Relaxed structures: Cm AlGa3N4(010) [wurtzite (11-20)] on R-3 MnTiO3(01-12)

1 cell of AlGa3N4(010) on 2 of MnTiO3(01-12), with [001] along [01-1-1]; the film is strained by +1.6% and −0.5% in the plane and −0.4% along its normal. The learned potential PET-MAD placed the film on the substrate, for up to three pairs of terminations. DFT then relaxed up to 6 Å on each side of the interface, with the rest of the substrate held and the rest of the film rigid, and the same atoms of each slab alone.

The strained slab of Cm AlGa3N4(010) [wurtzite (11-20)] alone (12 Al, 36 Ga and 48 N atoms), relaxed in r2SCAN+rVV10:
96
Lattice="0 5.5626 0 -10.2259 0 0 0 0 30.72" pbc="T T F"
N -5.424 2.023 6.731
N -2.924 3.833 6.711
N -7.965 3.859 6.668
N -0.298 1.992 6.779
Ga -7.237 2.167 6.908
Ga -2.114 2.186 6.908
Ga -9.772 3.675 6.919
Al -4.684 3.65 6.944
Ga -4.788 1.035 8.235
Ga -7.333 4.791 8.22
Ga -2.236 4.781 8.221
Al -9.906 1.047 8.251
N -8.007 1.045 8.263
N -2.851 1.046 8.264
N -5.379 4.74 8.29
N -0.288 4.821 8.272
N -7.95 3.84 9.84
N -2.881 3.831 9.847
Ga -7.341 1.989 9.867
N -5.39 2.021 9.856
Ga -2.212 1.994 9.864
N -0.252 1.951 9.864
Ga -9.895 3.83 9.87
Al -4.783 3.83 9.877
N -7.998 1.039 11.424
N -2.84 1.042 11.424
Al -9.899 1.055 11.427
Ga -4.782 1.055 11.422
N -5.369 4.742 11.431
Ga -7.327 4.768 11.418
Ga -2.232 4.759 11.419
N -0.281 4.813 11.428
Ga -7.34 1.976 12.996
N -5.386 2.032 12.997
Ga -2.214 1.986 12.996
N -0.254 1.96 12.997
Ga -9.894 3.837 12.997
N -7.949 3.824 12.996
Al -4.786 3.84 12.997
N -2.884 3.817 12.996
N -7.997 1.036 14.572
N -2.836 1.042 14.572
Al -9.899 1.059 14.572
Ga -4.781 1.056 14.572
N -5.367 4.741 14.572
Ga -7.327 4.767 14.572
Ga -2.227 4.758 14.572
N -0.273 4.813 14.573
Ga -7.34 1.976 16.147
N -5.386 2.032 16.148
Ga -2.214 1.986 16.147
N -0.254 1.96 16.148
Ga -9.894 3.837 16.148
N -7.949 3.824 16.147
Al -4.786 3.84 16.147
N -2.884 3.817 16.147
N -7.997 1.036 17.722
N -2.836 1.042 17.722
Al -9.899 1.059 17.723
Ga -4.781 1.056 17.723
N -5.367 4.741 17.723
Ga -7.327 4.767 17.722
Ga -2.227 4.758 17.722
N -0.273 4.813 17.723
Ga -7.34 1.976 19.297
N -5.386 2.032 19.298
Ga -2.214 1.986 19.297
N -0.254 1.96 19.298
Ga -9.894 3.837 19.298
N -7.949 3.824 19.297
Al -4.786 3.84 19.298
N -2.884 3.817 19.297
Ga -4.779 1.049 20.848
Al -9.893 1.051 20.845
Ga -2.224 4.769 20.847
N -7.989 1.052 20.877
N -2.832 1.058 20.884
N -5.36 4.733 20.865
Ga -7.324 4.776 20.851
N -0.271 4.804 20.871
N -0.262 1.96 22.435
Ga -7.343 2.003 22.499
N -5.393 2.037 22.451
Ga -2.213 2.013 22.499
Ga -9.899 3.818 22.487
N -7.959 3.829 22.456
Al -4.791 3.825 22.468
N -2.893 3.83 22.458
Al -9.794 0.871 23.773
Ga -4.658 0.88 23.792
Ga -7.226 4.975 23.803
Ga -2.119 4.959 23.799
N -5.413 4.76 23.949
N -8.036 1.055 24.008
N -2.854 1.081 24.05
N -0.311 4.808 23.994
